Relaxed crystal structures

Ti3WN6 (R-3m), relaxed in r2SCAN:
{"group": "R-3m", "cell": {"a": 3.113, "c": 45.217}, "sites": [["Ti", "3a", 0, 0, 0], ["Ti", "6c", 0, 0, 0.2676], ["W", "3b", 0, 0, 0.5], ["N", "6c", 0, 0, 0.1451], ["N", "6c", 0, 0, 0.3101], ["N", "6c", 0, 0, 0.4109]]}

Ti3WN6 (R3), relaxed in r2SCAN:
{"group": "R3", "cell": {"a": 5.121, "c": 14.049}, "sites": [["W", "3a", 0, 0, 0.145], ["Ti", "3a", 0, 0, 0.3523], ["Ti", "3a", 0, 0, 0.6473], ["Ti", "3a", 0, 0, 0.8632], ["N", "9b", 0.307, 0.0002, 0.2554], ["N", "9b", 0.6786, -0.0146, 0.7546]]}

Ti3WN6 (Fdd2), relaxed in r2SCAN:
{"group": "Fdd2", "cell": {"a": 8.32, "b": 5.968, "c": 17.751}, "sites": [["W", "8a", 0, 0, 0.002], ["Ti", "8a", 0, 0, 0.1749], ["Ti", "8a", 0, 0, 0.3468], ["Ti", "8a", 0, 0, 0.5214], ["N", "16b", 0.2452, -0.0197, 0.0114], ["N", "16b", 0.2413, -0.0082, 0.1848], ["N", "16b", 0.2378, 0.0153, 0.3399]]}

Ti3WN6 (P-3), relaxed in r2SCAN:
{"group": "P-3", "cell": {"a": 5.113, "c": 34.82}, "sites": [["Ti", "2d", "1/3", "2/3", 0], ["Ti", "6g", 0.679, 0, 0.0688], ["Ti", "6g", 0.322, 0, 0.1402], ["Ti", "2d", "1/3", "2/3", 0.2096], ["Ti", "2d", "1/3", "2/3", 0.7904], ["W", "6g", 0.6732, -0.0002, 0.2833], ["N", "6g", 0.3442, 0, 0.0357], ["N", "2c", 0, 0, 0.1048], ["N", "2d", "1/3", "2/3", 0.1047], ["N", "2d", "1/3", "2/3", 0.8953], ["N", "6g", 0.6537, 0, 0.1738], ["N", "6g", 0.3437, 0, 0.2446], ["N", "6g", 0.3389, 0.0002, 0.3143], ["N", "2d", "1/3", "2/3", 0.3991], ["N", "2d", "1/3", "2/3", 0.4305], ["N", "2c", 0, 0, 0.4843]]}

Ti3WN6 (C2/m), relaxed in r2SCAN:
{"group": "C2/m", "cell": {"a": 5.11, "b": 8.845, "c": 48.897, "beta": 87.99}, "sites": [["Ti", "4g", 0, 0.3325, 0], ["Ti", "4i", 0.6641, 0, 0.0483], ["Ti", "8j", 0.6452, 0.3389, 0.0491], ["Ti", "4i", 0.3034, 0, 0.1001], ["Ti", "8j", 0.2982, 0.3378, 0.1001], ["Ti", "4i", 0.9333, 0, 0.151], ["Ti", "8j", -0.0431, 0.3407, 0.1507], ["Ti", "8j", 0.6, 0.3331, 0.1983], ["W", "4i", 0.2495, 0, 0.2525], ["W", "8j", 0.2488, 0.3336, 0.2525], ["W", "4i", 0.5661, 0, 0.3009], ["N", "4i", 0.3357, 0, 0.0256], ["N", "8j", 0.3206, 0.3286, 0.0255], ["N", "4i", -0.0246, 0, 0.0752], ["N", "8j", -0.0244, 0.3332, 0.0748], ["N", "4i", 0.6245, 0, 0.1246], ["N", "8j", 0.6246, 0.3331, 0.125], ["N", "4i", 0.2644, 0, 0.175], ["N", "8j", 0.2794, 0.3283, 0.175], ["N", "4i", -0.0684, 0, 0.2265], ["N", "8j", 0.9207, 0.3298, 0.2265], ["N", "4i", -0.0967, 0, 0.2782], ["N", "8j", -0.091, 0.3352, 0.2782], ["N", "4i", 0.5543, 0, 0.3351], ["N", "8j", 0.0373, 0.0618, 0.3855], ["N", "8j", 0.5186, 0.0618, 0.4425], ["N", "4h", 0, 0.0618, 0.5]]}

Ti10W3N15 (P63/mcm), no spin, relaxed in r2SCAN:
{"group": "P6_3/mcm", "cell": {"a": 5.084, "c": 24.955}, "sites": [["W", "6g", 0.6732, 0, 0.25], ["Ti", "12k", 0.3192, 0, 0.0498], ["Ti", "8h", "1/3", "2/3", 0.1436], ["N", "2b", 0, 0, 0], ["N", "4d", "1/3", "2/3", 0], ["N", "12k", 0.6565, 0, 0.0979], ["N", "12k", 0.3446, 0, 0.1991]]}

Ti3WN6 (P2/m), relaxed in r2SCAN:
{"group": "P2/m", "cell": {"a": 5.108, "b": 2.957, "c": 62.068, "beta": 91.3}, "sites": [["Ti", "2m", 0.3382, 0, 0.0197], ["Ti", "2n", 0.8427, 0.5, 0.0198], ["Ti", "2m", 0.0219, 0, 0.0614], ["Ti", "2n", 0.506, 0.5, 0.0593], ["Ti", "2m", 0.6838, 0, 0.0985], ["Ti", "2n", 0.2088, 0.5, 0.18], ["Ti", "2m", 0.0546, 0, 0.2197], ["Ti", "2n", 0.5685, 0.5, 0.2169], ["Ti", "2m", 0.4123, 0, 0.2591], ["Ti", "2n", 0.9079, 0.5, 0.2594], ["Ti", "2m", 0.7527, 0, 0.2976], ["Ti", "2n", 0.2534, 0.5, 0.2978], ["W", "2m", 0.3311, 0, 0.138], ["W", "2n", 0.8321, 0.5, 0.1408], ["W", "2m", 0.099, 0, 0.3412], ["W", "2n", 0.599, 0.5, 0.3412], ["N", "1a", 0, 0, 0], ["N", "1e", 0.5, 0.5, 0], ["N", "2m", 0.6816, 0, 0.0394], ["N", "2n", 0.1742, 0.5, 0.0398], ["N", "2m", 0.3677, 0, 0.0765], ["N", "2n", 0.8385, 0.5, 0.0792], ["N", "2m", -0.0174, 0, 0.1203], ["N", "2n", 0.5097, 0.5, 0.1183], ["N", "2m", 0.0211, 0, 0.1605], ["N", "2n", 0.4943, 0.5, 0.1585], ["N", "2m", 0.3737, 0, 0.1995], ["N", "2n", 0.905, 0.5, 0.2025], ["N", "2m", 0.7323, 0, 0.2388], ["N", "2n", 0.241, 0.5, 0.2392], ["N", "2m", 0.0818, 0, 0.2789], ["N", "2n", 0.5802, 0.5, 0.2789], ["N", "2m", 0.4259, 0, 0.3187], ["N", "2n", 0.9254, 0.5, 0.3187], ["N", "2m", 0.4358, 0, 0.3586], ["N", "2n", 0.9366, 0.5, 0.3586], ["N", "2m", 0.0728, 0, 0.4128], ["N", "2m", 0.8791, 0, 0.4049], ["N", "2n", 0.3966, 0.5, 0.4587], ["N", "2n", 0.5796, 0.5, 0.4499], ["N", "2m", 0.093, 0, 0.5045]]}

Ti3WN6 (P4/nmm), relaxed in r2SCAN:
{"group": "P4/nmm", "origin": 2, "cell": {"a": 4.133, "c": 54.694}, "sites": [["Ti", "2a", 0.75, 0.25, 0], ["Ti", "4f", 0.75, 0.25, 0.077], ["Ti", "4f", 0.75, 0.25, 0.1538], ["Ti", "4f", 0.75, 0.25, 0.2301], ["Ti", "4f", 0.75, 0.25, 0.3126], ["Ti", "2c", 0.25, 0.25, 0.272], ["Ti", "2c", 0.25, 0.25, 0.7262], ["Ti", "2c", 0.25, 0.25, 0.6493], ["W", "2c", 0.25, 0.25, 0.0388], ["W", "2c", 0.25, 0.25, 0.8835], ["W", "2c", 0.25, 0.25, 0.1947], ["W", "2c", 0.25, 0.25, 0.3615], ["N", "2c", 0.25, 0.25, 0.0005], ["N", "4f", 0.75, 0.25, 0.0388], ["N", "4f", 0.75, 0.25, 0.1163], ["N", "4f", 0.75, 0.25, 0.1938], ["N", "4f", 0.75, 0.25, 0.2728], ["N", "4f", 0.75, 0.25, 0.3517], ["N", "2c", 0.25, 0.25, 0.077], ["N", "2c", 0.25, 0.25, 0.9219], ["N", "2c", 0.25, 0.25, 0.1564], ["N", "2c", 0.25, 0.25, 0.8453], ["N", "2c", 0.25, 0.25, 0.2337], ["N", "2c", 0.25, 0.25, 0.7645], ["N", "2c", 0.25, 0.25, 0.3108], ["N", "2c", 0.25, 0.25, 0.6873], ["N", "2c", 0.25, 0.25, 0.392], ["N", "2c", 0.25, 0.25, 0.6057], ["N", "2c", 0.25, 0.25, 0.5857], ["N", "2c", 0.25, 0.25, 0.4629], ["N", "2c", 0.25, 0.25, 0.4829]]}

Ti3WN6 (R-3), relaxed in r2SCAN:
{"group": "R-3", "cell": {"a": 8.586, "c": 10.082}, "sites": [["W", "3a", 0, 0, 0], ["W", "3b", 0, 0, 0.5], ["Ti", "18f", 0.0456, 0.2693, 0.2062], ["N", "18f", 0.0239, 0.2091, 0.3959], ["N", "18f", 0.1925, 0.166, 0.1225]]}

Ti8N9 (P-3m1), no spin, relaxed in r2SCAN:
{"group": "P-3m1", "cell": {"a": 3.011, "c": 22.019}, "sites": [["N", "1a", 0, 0, 0], ["Ti", "2d", "1/3", "2/3", 0.0552], ["N", "2d", "1/3", "2/3", 0.8897], ["Ti", "2c", 0, 0, 0.1658], ["N", "2d", "1/3", "2/3", 0.2212], ["Ti", "2d", "1/3", "2/3", 0.7228], ["N", "2c", 0, 0, 0.3279], ["Ti", "2d", "1/3", "2/3", 0.398], ["N", "2d", "1/3", "2/3", 0.5684]]}

Ti3WN6 (P-1), relaxed in r2SCAN:
{"group": "P-1", "cell": {"a": 5.136, "b": 5.136, "c": 47.451, "alpha": 87.5, "beta": 88.49, "gamma": 60.01}, "sites": [["Ti", "2i", 0.0006, 0.0476, 0.3884], ["Ti", "2i", 0.0052, 0.7315, 0.3385], ["Ti", "2i", 0.0097, 0.4129, 0.2864], ["Ti", "2i", 0.3207, 0.918, 0.7136], ["Ti", "2i", 0.3238, 0.2275, 0.7673], ["Ti", "2i", 0.327, 0.6031, 0.6621], ["Ti", "2i", 0.3305, 0.2903, 0.6116], ["Ti", "2i", 0.3297, 0.3297, 0.5], ["Ti", "2i", 0.3368, 0.7554, 0.2864], ["Ti", "2i", 0.338, 0.0643, 0.3385], ["Ti", "2i", 0.3384, 0.3785, 0.3884], ["Ti", "2i", 0.3423, 0.4388, 0.2328], ["W", "2i", 0.0012, 0.6462, 0.5542], ["W", "2i", 0.0103, 0.1067, 0.2282], ["W", "2i", 0.3293, 0.694, 0.4459], ["W", "2i", 0.3305, 0.9754, 0.5542], ["N", "2i", 0.0013, 0.3275, 0.5275], ["N", "2i", 0.0009, 0.6993, 0.4183], ["N", "2i", 0.004, 0.3886, 0.3642], ["N", "2i", 0.0074, 0.0734, 0.3123], ["N", "2i", 0.0097, 0.7635, 0.26], ["N", "2i", 0.0114, 0.442, 0.2124], ["N", "2i", 0.1028, 0.3021, 0.9677], ["N", "2i", 0.2099, 0.0253, 0.0823], ["N", "2i", 0.221, 0.0677, 0.9754], ["N", "2i", 0.2988, 0.5956, 0.8551], ["N", "2i", 0.3183, 0.8875, 0.7876], ["N", "2i", 0.3202, 0.5764, 0.7399], ["N", "2i", 0.3265, 0.2588, 0.688], ["N", "2i", 0.3301, 0.9454, 0.6358], ["N", "2i", 0.3353, 0.6296, 0.5816], ["N", "2i", 0.3359, 0.0343, 0.4183], ["N", "2i", 0.3378, 0.119, 0.0913], ["N", "2i", 0.3382, 0.7203, 0.3642], ["N", "2i", 0.3394, 0.0132, 0.4725], ["N", "2i", 0.34, 0.0936, 0.26], ["N", "2i", 0.3398, 0.4075, 0.312], ["N", "2i", 0.3419, 0.7819, 0.2124], ["N", "2i", 0.3441, 0.6441, 0.5274], ["N", "2i", 0.4558, 0.5359, 0.1458]]}

Ti14W6N21 (P-31m), no spin, relaxed in r2SCAN:
{"group": "P-31m", "cell": {"a": 5.088, "c": 17.876}, "sites": [["Ti", "2c", "1/3", "2/3", 0], ["Ti", "2e", 0, 0, 0.2976], ["Ti", "4h", "1/3", "2/3", 0.2973], ["Ti", "6k", 0.3333, 0, 0.4288], ["W", "6k", 0.67, 0, 0.1434], ["N", "6k", 0.3406, 0, 0.0723], ["N", "6k", 0.3355, 0, 0.217], ["N", "6k", 0.6666, 0, 0.3612], ["N", "1b", 0, 0, 0.5], ["N", "2d", "1/3", "2/3", 0.5]]}

Ti3WN6 (Cm), relaxed in r2SCAN:
{"group": "Cm", "cell": {"a": 5.117, "b": 8.861, "c": 45.651, "beta": 89.39}, "sites": [["W", "2a", 0.3333, 0, 0.0165], ["Ti", "4b", 0.3322, 0.3336, 0.0205], ["Ti", "2a", 0.9862, 0, 0.077], ["Ti", "4b", 0.0011, 0.3399, 0.0771], ["Ti", "4b", 0.6583, 0.3337, 0.1277], ["W", "2a", 0.3249, 0, 0.1858], ["W", "4b", 0.315, 0.3367, 0.1858], ["Ti", "4b", 0.6482, 0.3335, 0.2437], ["Ti", "2a", -0.0233, 0, 0.2951], ["Ti", "4b", -0.0233, 0.3426, 0.2951], ["Ti", "4b", 0.3051, 0.3335, 0.3464], ["W", "2a", 0.6283, 0, 0.4044], ["W", "4b", 0.6383, 0.3367, 0.4044], ["Ti", "4b", 0.2962, 0.3333, 0.4624], ["Ti", "2a", -0.0318, 0, 0.5134], ["Ti", "4b", 0.9526, 0.3384, 0.5134], ["Ti", "2a", 0.614, 0, 0.5692], ["Ti", "4b", 0.6219, 0.336, 0.5693], ["Ti", "4b", 0.2805, 0.3334, 0.6266], ["W", "2a", 0.2772, 0, 0.661], ["N", "2a", 0.0063, 0, -0.0004], ["N", "4b", 0.0001, 0.3344, -0.0003], ["N", "2a", 0.6636, 0, 0.0485], ["N", "4b", 0.6666, 0.335, 0.0491], ["N", "2a", 0.3188, 0, 0.1027], ["N", "4b", 0.3313, 0.3291, 0.1025], ["N", "2a", -0.0004, 0, 0.1581], ["N", "4b", 0.9816, 0.3271, 0.1581], ["N", "2a", -0.0055, 0, 0.2135], ["N", "4b", 0.9765, 0.3272, 0.2135], ["N", "2a", 0.3021, 0, 0.2681], ["N", "4b", 0.3187, 0.3279, 0.2687], ["N", "2a", 0.6511, 0, 0.322], ["N", "4b", 0.6346, 0.3279, 0.3214], ["N", "2a", 0.9586, 0, 0.3767], ["N", "4b", -0.0232, 0.3271, 0.3767], ["N", "2a", 0.9536, 0, 0.4321], ["N", "4b", -0.0283, 0.3272, 0.4321], ["N", "2a", 0.6364, 0, 0.4874], ["N", "4b", 0.6224, 0.3286, 0.4874], ["N", "2a", 0.2886, 0, 0.5414], ["N", "4b", 0.2887, 0.3333, 0.5406], ["N", "2a", 0.9378, 0, 0.5917], ["N", "4b", -0.0432, 0.327, 0.5917], ["N", "2a", 0.6318, 0, 0.6459], ["N", "4b", 0.6021, 0.3235, 0.6459], ["N", "2a", 0.2734, 0, 0.6978], ["N", "4b", 0.7677, 0.0617, 0.7494], ["N", "4b", 0.2621, 0.0617, 0.8083], ["N", "4b", 0.7566, 0.0617, 0.868], ["N", "4b", 0.2512, 0.0617, 0.9278]]}

Ti3WN6 (Pm), relaxed in r2SCAN:
{"group": "Pm", "cell": {"a": 5.105, "b": 2.97, "c": 13.659, "beta": 81.85}, "sites": [["W", "1a", 0.302, 0, 0.0935], ["W", "1b", 0.8107, 0.5, 0.0877], ["Ti", "1a", 0.5738, 0, 0.2756], ["Ti", "1a", 0.8973, 0, 0.4441], ["Ti", "1b", 0.3829, 0.5, 0.4595], ["Ti", "1a", 0.1331, 0, 0.6301], ["Ti", "1a", 0.418, 0, 0.8017], ["Ti", "1b", 0.9026, 0.5, 0.8127], ["N", "1a", 0.0151, 0, -0.0033], ["N", "1b", 0.5012, 0.5, -0.0018], ["N", "1a", 0.9314, 0, 0.1753], ["N", "1b", 0.4476, 0.5, 0.1829], ["N", "1a", 0.2397, 0, 0.3702], ["N", "1b", 0.7163, 0.5, 0.3621], ["N", "1a", 0.4737, 0, 0.5396], ["N", "1b", 1.0044, 0.5, 0.5371], ["N", "1a", 0.7892, 0, 0.7345], ["N", "1b", 0.2608, 0.5, 0.7224], ["N", "1a", 0.0633, 0, 0.8954], ["N", "1b", 0.539, 0.5, 0.8952]]}

Ti3WN6 (P2/m), no spin, relaxed in r2SCAN:
{"group": "P2/m", "cell": {"a": 5.178, "b": 2.993, "c": 60.675, "beta": 89.81}, "sites": [["Ti", "1a", 0, 0, 0], ["Ti", "1e", 0.5, 0.5, 0], ["Ti", "2m", 0.6722, 0, 0.0427], ["Ti", "2n", 0.156, 0.5, 0.0403], ["Ti", "2m", 0.3261, 0, 0.0809], ["Ti", "2n", 0.1892, 0.5, 0.1598], ["Ti", "2m", 0.0521, 0, 0.239], ["Ti", "2m", 0.7088, 0, 0.2774], ["Ti", "2n", 0.2245, 0.5, 0.2791], ["Ti", "2m", 0.3777, 0, 0.3202], ["Ti", "2n", 0.8747, 0.5, 0.3199], ["Ti", "2m", 0.0452, 0, 0.3639], ["Ti", "2n", 0.545, 0.5, 0.364], ["W", "2m", -0.044, 0, 0.1195], ["W", "2n", 0.5346, 0.5, 0.1201], ["W", "2m", 0.4186, 0, 0.2], ["W", "2n", 0.8396, 0.5, 0.1995], ["N", "2m", 0.3373, 0, 0.0198], ["N", "2n", 0.8286, 0.5, 0.0204], ["N", "2m", 0.0121, 0, 0.0574], ["N", "2n", 0.4793, 0.5, 0.0596], ["N", "2m", 0.6426, 0, 0.0984], ["N", "2n", 0.1716, 0.5, 0.1014], ["N", "2m", 0.3244, 0, 0.1382], ["N", "2n", 0.8646, 0.5, 0.1409], ["N", "2m", 0.0513, 0, 0.1814], ["N", "2n", 0.5123, 0.5, 0.1787], ["N", "2m", 0.7349, 0, 0.2211], ["N", "2n", 0.2042, 0.5, 0.2183], ["N", "2m", 0.3651, 0, 0.2621], ["N", "2n", 0.8989, 0.5, 0.26], ["N", "2m", 0.0409, 0, 0.2999], ["N", "2n", 0.5493, 0.5, 0.2995], ["N", "2m", 0.7119, 0, 0.3386], ["N", "2n", 0.2131, 0.5, 0.3385], ["N", "2m", 0.3778, 0, 0.3764], ["N", "2n", 0.8788, 0.5, 0.3764], ["N", "2n", 0.3562, 0.5, 0.4278], ["N", "2n", 1.1479, 0.5, 0.4307], ["N", "2m", -0.1508, 0, 0.4749], ["N", "2m", 0.6389, 0, 0.4734]]}

Ti3WN6 (C2/m), relaxed in r2SCAN:
{"group": "C2/m", "cell": {"a": 16.393, "b": 3.836, "c": 10.118, "beta": 124.78}, "sites": [["Ti", "4i", 0.0753, 0, 0.3026], ["Ti", "4i", 0.2998, 0, 0.4426], ["Ti", "4i", 0.4124, 0, 0.2033], ["W", "4i", 0.1943, 0, 0.0831], ["N", "4i", 0.0743, 0, 0.839], ["N", "4i", 0.1392, 0, 0.1922], ["N", "4i", 0.2, 0, 0.5111], ["N", "4i", 0.304, 0, 0.9732], ["N", "4i", 0.3279, 0, 0.2757], ["N", "4i", 0.4365, 0, 0.6492]]}
